Relaxed crystal structures

K2La2Bi2O (I4/mmm), relaxed in r2SCAN+rVV10:
{"group": "I4/mmm", "cell": {"a": 5.046, "c": 18.443}, "sites": [["La", "4c", 0, 0.5, 0], ["K", "4e", 0, 0, 0.1809], ["Bi", "4e", 0, 0, 0.3778], ["O", "2a", 0, 0, 0]]}

K2Ac2Bi2O (I4/mmm), relaxed in r2SCAN+rVV10:
{"group": "I4/mmm", "cell": {"a": 5.22, "c": 18.618}, "sites": [["Ac", "4c", 0, 0.5, 0], ["K", "4e", 0, 0, 0.1825], ["Bi", "4e", 0, 0, 0.3757], ["O", "2a", 0, 0, 0]]}

Rb2Ac2Bi2O (I4/mmm), relaxed in r2SCAN+rVV10:
{"group": "I4/mmm", "cell": {"a": 5.251, "c": 19.214}, "sites": [["Ac", "4c", 0, 0.5, 0], ["Rb", "4e", 0, 0, 0.1831], ["Bi", "4e", 0, 0, 0.3801], ["O", "2a", 0, 0, 0]]}

Rb4PtBi2 (C2/m), relaxed in r2SCAN+rVV10:
{"group": "C2/m", "cell": {"a": 6.98, "b": 11.252, "c": 6.986, "beta": 82.35}, "sites": [["Pt", "2a", 0, 0, 0], ["Bi", "4i", 0.1725, 0, 0.3202], ["Rb", "8j", 0.6708, 0.1637, 0.2463]]}

Rb4PtBi2 (Immm), relaxed in r2SCAN+rVV10:
{"group": "Immm", "cell": {"a": 13.984, "b": 10.115, "c": 4.566}, "sites": [["Pt", "2a", 0, 0, 0], ["Bi", "4f", 0.117, 0, 0.5], ["Rb", "8n", 0.1346, 0.2851, 0]]}

Ra2Ca2Bi2O (I4/mmm), relaxed in r2SCAN+rVV10:
{"group": "I4/mmm", "cell": {"a": 5.005, "c": 18.227}, "sites": [["Ca", "4c", 0, 0.5, 0], ["Ra", "4e", 0, 0, 0.1646], ["Bi", "4e", 0, 0, 0.3762], ["O", "2a", 0, 0, 0]]}

Ra2Ca2Bi2O (P63/mmc), relaxed in r2SCAN+rVV10:
{"group": "P6_3/mmc", "cell": {"a": 5.209, "c": 21.172}, "sites": [["Ra", "2a", 0, 0, 0], ["Ra", "2b", 0, 0, 0.25], ["Ca", "4f", "1/3", "2/3", 0.1484], ["Bi", "4f", "1/3", "2/3", 0.6085], ["O", "2c", "1/3", "2/3", 0.25]]}

Ra2Ca2Bi2O (Imm2), relaxed in r2SCAN+rVV10:
{"group": "Imm2", "cell": {"a": 5.05, "b": 5.136, "c": 18.469}, "sites": [["Ca", "2b", 0, 0.5, 0.5], ["Ra", "2b", 0, 0.5, -0.0241], ["Ca", "2a", 0, 0, 0.1374], ["Ra", "2a", 0, 0, 0.799], ["Bi", "2a", 0, 0, 0.339], ["Bi", "2a", 0, 0, 0.614], ["O", "2a", 0, 0, 0.0154]]}
